Relaxed surfaces of Ba4Mn2TaSbFO11 (Cm)

Miller indices refer to the conventional cell with roughly a = 10.2 Å, b = 5.7 Å, c = 10.1 Å, beta = 110.8°. A slab's termination, or an adsorbate's site, needn't be the most stable one. Unless it was free, the lattice is the bulk crystal's, which may come from another functional.

A (110) slab (24 Ba, 6 F, 12 Mn, 66 O, 6 Sb and 6 Ta atoms), relaxed in r2SCAN with the first 48 atoms held:
120
Lattice="9.9957 0 0 -3.0209 11.2475 0 0 0 30.5144" pbc="T T F"
O 8.286 0.885 12.792
Ba 3.27 0.951 12.802
F 7.481 3.682 12.832
O 2.467 3.763 12.791
O 6.775 6.508 12.792
Ba 1.76 6.575 12.802
F 5.97 9.306 12.832
O 0.956 9.386 12.791
Mn 6.582 1.782 13.489
Mn 5.071 7.406 13.489
O 0.748 0.185 14.035
Ba -0.192 2.899 14.003
O 4.867 2.916 14.04
O -0.762 5.809 14.035
Ba -1.703 8.522 14.003
O 3.357 8.54 14.04
O 5.638 0.008 14.069
O 4.127 5.631 14.069
Sb 3.3 3.94 14.645
Sb 1.789 9.564 14.645
O 2.375 2.194 15.216
O 1.652 4.992 15.229
O 0.864 7.818 15.216
O 0.142 10.615 15.229
O 7.444 2.154 15.309
Ba 6.6 4.914 15.257
O 5.934 7.778 15.309
Ba 5.09 10.538 15.257
Ta 1.453 0.375 15.825
Ta -0.058 5.999 15.825
O 4.062 4.131 16.449
O -0.791 4.35 16.412
O 2.552 9.755 16.449
O -2.302 9.973 16.412
O -0.059 1.404 16.452
Ba 5.002 1.398 16.496
O -1.57 7.028 16.452
Ba 3.492 7.022 16.496
Mn 8.236 2.483 17.03
Mn 6.726 8.107 17.03
F 7.357 0.525 17.723
O 2.342 0.606 17.683
Ba 1.635 3.418 17.693
O 6.651 3.351 17.684
F 5.846 6.149 17.723
O 0.832 6.229 17.683
Ba 0.125 9.041 17.693
O 5.14 8.975 17.684
Ba 3.346 3.971 7.977
Ba 1.836 9.594 7.977
O 3.849 1.149 8.067
O 8.09 4.403 8.057
O 2.34 6.773 8.067
O 6.579 10.027 8.055
Mn 6.615 4.905 8.822
Mn 5.103 10.529 8.821
Ba 1.432 0.326 9.046
O 6.459 0.32 8.992
Ba -0.078 5.95 9.047
O 4.949 5.944 8.994
O 5.657 3.181 9.117
O 1.029 3.313 9.117
O 4.147 8.805 9.117
O -0.482 8.937 9.117
Sb 4.906 1.409 9.67
Sb 3.396 7.033 9.671
Ba 8.212 2.487 10.258
Ba 6.702 8.111 10.258
O 3.323 2.512 10.447
O 2.566 5.273 10.401
O 7.464 5.48 10.389
O 1.813 8.136 10.447
O 1.056 10.896 10.401
O 5.953 11.102 10.388
Ta 1.586 3.495 10.915
Ta 0.076 9.119 10.915
O 5.784 1.632 11.442
O 4.273 7.256 11.443
O 0.81 1.85 11.516
O 0.02 4.541 11.483
O -0.701 7.474 11.516
O -1.491 10.165 11.483
Ba 5.05 4.512 11.642
Ba 3.54 10.136 11.641
Mn 9.869 0.05 12.145
Mn 8.359 5.674 12.145
Mn 4.931 4.245 18.368
Mn 3.421 9.868 18.368
O 3.988 2.465 18.949
O 9.109 2.622 18.88
O 3.246 5.369 18.899
Ba 8.204 5.36 18.869
O 2.477 8.089 18.949
O 7.599 8.246 18.88
O 1.735 10.993 18.899
Ba 6.694 10.984 18.87
Sb 3.196 0.767 19.62
Sb 1.685 6.391 19.619
Ba 6.451 1.775 20.121
O 0.809 4.583 20.105
Ba 4.941 7.399 20.121
O -0.701 10.207 20.105
O 1.575 1.896 20.209
O 5.767 4.587 20.174
O 0.065 7.52 20.209
O 4.257 10.211 20.174
Ta -0.193 2.793 20.583
Ta -1.703 8.417 20.583
O 9.077 1.182 21.248
O 7.565 6.806 21.247
O 4.134 0.983 21.291
O 2.623 6.606 21.29
O 8.453 3.831 21.371
Ba 3.452 3.93 21.4
O 6.943 9.455 21.371
Ba 1.942 9.554 21.4
Mn 6.895 4.986 21.826
Mn 5.385 10.609 21.826
F 5.4 4.512 22.989
F 3.89 10.136 22.989

A (010) slab (32 Ba, 8 F, 16 Mn, 88 O, 8 Sb and 8 Ta atoms), relaxed in r2SCAN:
160
Lattice="10.1464 0 0 2.7309 18.9608 0 0 0 27.3175" pbc="T T F"
O 2.428 7.07 7.976
O 8.867 16.55 7.976
O 7.726 0.287 8.243
O 4.077 2.353 8.209
O 4.018 9.768 8.243
O 10.516 11.833 8.209
O 0.669 4.631 8.313
O 7.108 14.111 8.313
Ba 5.254 0.033 8.775
Ba 1.546 9.513 8.775
F 6.924 9.343 9.053
F 3.217 18.823 9.053
Ba 1.625 2.409 9.239
Ta 1.57 6.033 9.201
Ba 4.716 7.492 9.246
Ba 8.063 11.89 9.239
Ta 8.009 15.513 9.201
Ba 11.155 16.973 9.246
Ba 8.465 4.821 9.315
O 10.082 7.17 9.301
Ba 4.758 14.301 9.315
O 6.374 16.65 9.301
O 6.653 2.702 9.372
O 2.945 12.182 9.372
Sb 4.841 3.501 9.519
O 3.265 4.745 9.487
Sb 11.28 12.981 9.519
O 9.704 14.226 9.487
Mn 8.117 1.353 9.573
Mn 8.519 8.291 9.565
Mn 4.409 10.834 9.573
Mn 4.811 17.772 9.565
O 9.29 2.567 10.611
O 5.772 4.939 10.552
O 5.582 12.048 10.611
O 12.211 14.419 10.552
O 7.467 7.028 10.749
O 3.76 16.508 10.749
O 2.715 0.187 10.784
O 2.373 7.098 10.766
O 9.153 9.667 10.784
O 8.812 16.578 10.766
O 7.804 0.085 10.889
O 4.096 9.566 10.889
O 10.766 4.947 11.007
O 7.058 14.428 11.007
O 4.257 2.549 11.077
O 10.695 12.029 11.077
Ba 0.092 0.097 12.196
O 1.491 2.548 12.178
Sb 9.994 3.626 12.214
O 8.251 4.696 12.19
Ba 3.167 4.856 12.228
Ta 6.598 6.017 12.162
O 5.041 7.109 12.195
Ba 10.071 7.313 12.213
Mn 3.283 8.303 12.25
Ba 6.531 9.578 12.196
O 7.93 12.029 12.178
Sb 6.286 13.107 12.214
O 4.543 14.177 12.19
Ba 9.605 14.336 12.227
Ta 2.891 15.498 12.162
O 11.479 16.589 12.195
Ba 6.363 16.793 12.213
Mn 9.722 17.784 12.25
Mn 3.291 1.268 12.254
Ba 6.689 2.294 12.338
Mn 9.73 10.748 12.254
Ba 2.982 11.774 12.339
F 5.203 0.031 12.351
F 1.496 9.511 12.351
O 2.585 0.055 13.54
O 9.186 2.376 13.502
O 5.695 4.734 13.51
O 7.426 7.034 13.548
O 9.024 9.535 13.541
O 5.478 11.857 13.502
O 12.134 14.214 13.51
O 3.718 16.514 13.548
O 7.658 0.054 13.777
O 4.112 2.376 13.815
O 10.768 4.734 13.808
O 2.352 7.034 13.77
O 3.95 9.535 13.777
O 10.551 11.857 13.815
O 7.061 14.214 13.808
O 8.791 16.514 13.77
F 0.13 0.031 14.966
Ba 1.616 2.294 14.979
F 6.569 9.511 14.966
Ba 8.055 11.774 14.979
Ba 5.166 0.097 15.121
Mn 8.365 1.268 15.063
O 6.564 2.548 15.14
Sb 4.921 3.626 15.104
O 3.178 4.696 15.127
Ba 8.24 4.856 15.09
O 10.114 7.109 15.122
Ba 4.998 7.313 15.105
Mn 8.357 8.303 15.068
Ba 1.458 9.578 15.121
Mn 4.657 10.748 15.064
O 2.857 12.029 15.14
Sb 11.359 13.107 15.104
O 9.616 14.177 15.127
Ba 4.532 14.336 15.09
O 6.406 16.589 15.122
Ba 11.436 16.793 15.105
Mn 4.649 17.784 15.068
Ta 1.525 6.017 15.155
Ta 7.964 15.498 15.155
O 9.33 2.549 16.241
O 5.622 12.03 16.241
O 5.692 4.947 16.31
O 12.131 14.428 16.31
O 2.731 0.085 16.428
O 9.169 9.565 16.429
O 7.788 0.187 16.533
O 4.08 9.667 16.534
O 2.394 7.028 16.568
O 7.446 7.098 16.551
O 8.833 16.508 16.568
O 3.738 16.578 16.551
O 4.217 2.567 16.706
O 10.655 12.048 16.706
O 10.845 4.939 16.765
O 7.138 14.419 16.765
Mn 3.044 1.353 17.745
Mn 9.482 10.834 17.745
Sb 9.915 3.501 17.798
O 8.338 4.745 17.83
Mn 3.446 8.291 17.753
Sb 6.207 12.981 17.798
O 4.63 14.226 17.83
Mn 9.884 17.772 17.753
O 1.58 2.702 17.945
O 8.018 12.182 17.945
Ba 3.392 4.821 18.003
O 5.008 7.17 18.017
Ba 9.831 14.301 18.003
O 11.447 16.65 18.017
Ba 6.698 2.409 18.079
Ta 6.643 6.033 18.116
Ba 9.79 7.492 18.071
Ba 2.99 11.89 18.079
Ta 2.936 15.513 18.116
Ba 6.082 16.973 18.071
F 1.851 9.343 18.264
F 8.29 18.823 18.264
Ba 0.18 0.033 18.542
Ba 6.619 9.513 18.542
O 5.743 4.631 19.004
O 2.035 14.111 19.004
O 2.652 0.287 19.075
O 9.15 2.353 19.108
O 9.091 9.768 19.075
O 5.442 11.833 19.109
O 7.501 7.07 19.342
O 3.793 16.55 19.342

A (110) slab (24 Ba, 6 F, 12 Mn, 66 O, 6 Sb and 6 Ta atoms), relaxed in r2SCAN with the first 50 atoms held:
120
Lattice="9.9957 0 0 -3.0209 11.2475 0 0 0 29.8167" pbc="T T F"
O 8.286 0.885 12.094
Ba 3.27 0.951 12.104
F 7.481 3.682 12.134
O 2.467 3.763 12.094
O 6.775 6.508 12.094
Ba 1.76 6.575 12.104
F 5.97 9.306 12.134
O 0.956 9.386 12.094
Mn 6.582 1.782 12.791
Mn 5.071 7.406 12.791
O 0.748 0.185 13.338
Ba -0.192 2.899 13.305
O 4.867 2.916 13.342
O -0.762 5.809 13.338
Ba -1.703 8.522 13.305
O 3.357 8.54 13.342
O 5.638 0.008 13.371
O 4.127 5.631 13.371
Sb 3.3 3.94 13.947
Sb 1.789 9.564 13.947
O 2.375 2.194 14.519
O 1.652 4.992 14.531
O 0.864 7.818 14.519
O 0.142 10.615 14.531
O 7.444 2.154 14.612
Ba 6.6 4.914 14.559
O 5.934 7.778 14.612
Ba 5.09 10.538 14.559
Ta 1.453 0.375 15.128
Ta -0.058 5.999 15.128
O -0.791 4.35 15.714
O -2.302 9.973 15.714
O -0.059 1.404 15.754
Ba 5.002 1.398 15.798
O 4.062 4.131 15.751
O -1.57 7.028 15.754
Ba 3.492 7.022 15.798
O 2.552 9.755 15.751
Mn 8.236 2.483 16.332
Mn 6.726 8.107 16.332
F 7.357 0.525 17.025
O 2.342 0.606 16.985
Ba 1.635 3.418 16.995
O 6.651 3.351 16.986
F 5.846 6.149 17.025
O 0.832 6.229 16.985
Ba 0.125 9.041 16.995
O 5.14 8.975 16.986
Mn 4.947 4.249 17.683
Mn 3.436 9.873 17.683
O 6.988 1.01 8.025
O 5.478 6.634 8.024
Mn 6.4 5.137 8.2
Mn 4.89 10.76 8.2
O 0.667 3.259 8.541
O -0.843 8.883 8.541
Ba 1.633 0.513 8.571
O 5.814 3.465 8.585
Ba 0.122 6.137 8.571
O 4.304 9.088 8.585
Sb 5.018 1.621 8.809
Sb 3.508 7.245 8.809
O 7.662 5.427 9.482
O 6.151 11.051 9.481
O 3.202 2.497 9.715
O 2.385 5.234 9.734
O 1.691 8.121 9.716
O 0.875 10.858 9.734
Ba 8.291 2.555 9.759
Ba 6.78 8.179 9.759
Ta 1.589 3.541 10.15
Ta 0.078 9.165 10.15
O 5.765 1.604 10.65
O 4.254 7.228 10.65
O 0.778 1.798 10.885
O -0.037 4.566 10.895
O -0.733 7.422 10.885
O -1.548 10.19 10.895
Ba 4.921 4.495 10.985
Ba 3.41 10.118 10.985
Mn 9.916 0.07 11.464
Mn 8.406 5.694 11.464
O 9.051 2.634 18.168
Ba 8.218 5.387 18.154
O 7.541 8.258 18.168
Ba 6.707 11.01 18.154
O 4 2.499 18.292
O 3.256 5.399 18.263
O 2.489 8.123 18.292
O 1.746 11.023 18.263
Sb 3.154 0.782 18.842
Sb 1.643 6.406 18.842
O 1.451 1.755 19.3
O 0.715 4.635 19.307
O 5.824 4.599 19.322
O -0.059 7.378 19.3
O 4.313 10.223 19.322
O -0.796 10.258 19.307
Ba 6.478 1.818 19.599
Ba 4.967 7.442 19.599
Ta -0.171 2.84 20.073
Ta -1.681 8.463 20.073
O 9.088 1.07 20.587
O 8.356 3.972 20.617
O 7.577 6.694 20.587
O 6.845 9.596 20.616
O 3.729 0.936 20.69
O 2.218 6.56 20.69
Ba 3.416 3.96 20.784
Ba 1.906 9.584 20.784
Mn 6.602 4.999 21.026
Mn 5.091 10.622 21.026
O 6.743 0.171 21.648
O 0.883 3.108 21.618
O 5.233 5.795 21.648
O -0.628 8.732 21.618
F 5.924 3.349 21.688
F 4.414 8.973 21.688
Ba 1.457 0.286 21.754
Ba -0.053 5.91 21.754

A (20-3) slab (16 Ba, 4 F, 8 Mn, 44 O, 4 Sb and 4 Ta atoms, net moment 0.2 μB), relaxed in r2SCAN with the first 30 atoms held:
80
Lattice="5.717 0 0 -2.8585 14.9131 0 0 0 28.3289" pbc="T T F"
Mn 0 7.688 11.818
O 0 1.433 12.357
Ba 2.858 1.509 12.396
O -1.471 9.006 12.359
O 1.471 9.006 12.359
Mn 2.858 10.247 12.839
O 2.858 4.286 13.015
O -1.412 11.713 13.223
O 1.412 11.713 13.223
Ba 0 4.327 13.253
Ta 0 12.997 13.532
F 0 7.04 13.923
Ba 2.858 6.986 13.884
O -1.434 14.424 13.979
O 1.434 14.424 13.979
Sb 0 0.924 14.35
Ba 0 9.658 14.648
O 1.408 2.254 14.695
O 4.309 2.254 14.695
Mn 2.858 3.772 15.043
O 2.858 9.685 14.957
O 1.387 5.09 15.584
O 4.329 5.09 15.584
O 0 12.43 15.583
Ba 2.858 12.506 15.621
Mn 0 6.331 16.064
O 0 0.37 16.24
O -1.446 7.797 16.448
O 1.446 7.797 16.448
Ba 2.858 0.41 16.478
Sb 0 9.241 7.783
Ba 2.858 2.573 8.496
O 0 2.737 8.53
O -1.504 10.256 8.457
O 1.504 10.256 8.457
Mn 2.858 11.718 8.76
O 2.858 5.174 9.17
Ba 0 5.387 9.263
O -1.437 12.887 9.32
O 1.437 12.887 9.32
O 0 8.096 9.414
Mn 0 14.095 9.638
O 1.466 0.751 9.954
O 4.251 0.751 9.954
Ba 2.858 8.291 10.04
Ta 0 1.96 10.246
Ba 0 10.968 10.719
O 1.427 3.407 10.786
O 4.29 3.407 10.786
F 2.858 10.955 10.801
Sb 2.858 4.838 11.119
O 1.435 6.199 11.432
O 4.282 6.199 11.432
Ba 2.858 13.621 11.486
O 0 13.622 11.727
Ta 2.858 9.041 16.816
F 2.858 3.041 17.069
O -1.425 10.602 17.148
O 1.425 10.602 17.148
Ba 0 3.037 17.167
Sb 0 11.904 17.575
O 0 5.665 18.001
O -1.431 13.286 17.957
O 1.431 13.286 17.957
Ba 2.858 5.796 18.183
Mn 2.858 14.792 18.385
O 2.858 8.833 18.716
O 1.493 0.995 18.78
O 4.224 0.995 18.78
Ba 0 8.396 19.071
Mn 2.858 2.497 19.197
O 1.465 3.672 19.467
O 4.252 3.672 19.467
O 0 11.412 19.485
Ba 2.858 11.357 19.451
Ta 0 5.155 19.834
Ba 0 14.136 20.16
O 1.317 6.352 20.27
O 4.4 6.352 20.27
F 2.858 13.783 20.472

A (11-1) slab (24 Ba, 6 F, 12 Mn, 66 O, 6 Sb and 6 Ta atoms), relaxed in r2SCAN with the first 44 atoms held:
120
Lattice="9.9957 0 0 0.2489 11.6435 0 0 0 29.9061" pbc="T T F"
Sb 3.424 0.28 12.556
Mn 8.485 3.308 12.625
Sb 3.548 6.102 12.556
Mn 8.61 9.13 12.625
Ba 6.724 0.294 13.706
O 4.252 1.681 13.665
O 6.9 3.23 13.709
O 4.311 4.69 13.695
Ba 6.849 6.116 13.706
O 4.376 7.503 13.665
O 7.024 9.051 13.709
O 4.435 10.511 13.695
O 1.777 0.36 13.756
O 9.358 1.806 13.796
Ba 1.884 3.257 13.77
O 1.901 6.182 13.756
O 9.482 7.627 13.796
Ba 2.009 9.079 13.77
O 9.453 4.839 13.858
O 9.578 10.661 13.858
Mn 5.196 3.131 14.841
Mn 5.32 8.952 14.841
Ta 0.067 0.405 14.926
Ta 0.191 6.227 14.926
Ba 3.616 0.396 16.149
O 8.55 0.436 16.13
O 6.058 1.803 16.141
O 0.989 1.903 16.124
O 3.481 3.283 16.093
Ba 8.417 3.304 16.058
F 6.095 4.713 16.081
O 1.081 4.791 16.127
Ba 3.74 6.218 16.149
O 8.675 6.258 16.13
O 6.183 7.625 16.141
O 1.113 7.724 16.124
O 3.606 9.104 16.093
Ba 8.542 9.126 16.058
F 6.219 10.535 16.081
O 1.205 10.613 16.127
Sb 1.914 3.329 17.281
Sb 2.038 9.151 17.281
Mn 6.85 0.536 17.35
Mn 6.975 6.358 17.35
Mn 0.021 0.287 8.32
Mn 0.145 6.109 8.32
Ba 3.748 0.307 8.991
O 1.015 4.587 9.041
Ba 3.872 6.129 8.992
O 1.139 10.408 9.041
O 0.911 1.803 9.053
O 1.036 7.624 9.053
O 8.349 0.218 9.178
O 3.395 3.131 9.247
Ba 8.21 3.163 9.191
O 6.097 4.721 9.187
O 8.473 6.04 9.178
O 3.52 8.953 9.247
Ba 8.335 8.985 9.191
O 6.222 10.542 9.187
O 6.06 1.56 9.274
O 6.184 7.381 9.274
Mn 6.724 0.166 10.109
Ta 1.78 3.179 10.118
Mn 6.848 5.988 10.109
Ta 1.904 9.001 10.118
Ba 5.206 3.189 11.313
Ba 5.331 9.011 11.313
O 5.02 0.244 11.376
F 7.595 1.573 11.441
O 2.533 1.684 11.419
O 0.105 3.2 11.425
O 7.691 4.594 11.449
O 2.598 4.683 11.436
O 5.144 6.066 11.376
F 7.719 7.394 11.441
O 2.657 7.506 11.419
O 0.23 9.022 11.425
O 7.815 10.415 11.449
O 2.722 10.504 11.436
Ba 10 0.267 11.466
Ba 10.125 6.089 11.466
Ba 0.181 0.472 18.444
O 5.245 0.492 18.425
O 2.733 4.765 18.39
Ba 0.305 6.294 18.444
O 5.369 6.313 18.425
O 2.858 10.587 18.39
O 2.68 1.91 18.463
O 0.332 3.402 18.481
Ba 5.252 3.351 18.477
O 7.841 4.846 18.53
O 2.804 7.732 18.463
O 0.456 9.224 18.481
Ba 5.376 9.172 18.477
O 7.965 10.667 18.53
O 7.852 2.018 18.608
O 7.977 7.84 18.608
Mn 3.513 0.392 19.539
Mn 3.637 6.213 19.539
Ta 8.506 3.432 19.72
Ta 8.63 9.254 19.72
O 4.369 4.963 20.544
O 4.494 10.785 20.544
F 4.355 1.916 20.688
Ba 2.235 3.43 20.741
F 4.479 7.738 20.688
Ba 2.359 9.252 20.741
Ba 6.51 0.394 20.765
O 7.05 3.469 20.81
O 9.494 4.969 20.807
Ba 6.635 6.216 20.765
O 7.174 9.29 20.81
O 9.619 10.79 20.807
O 1.842 0.484 20.91
O 9.553 2.067 20.87
O 1.967 6.306 20.91
O 9.677 7.889 20.87
Sb 0.202 0.542 21.903
Sb 0.327 6.364 21.903
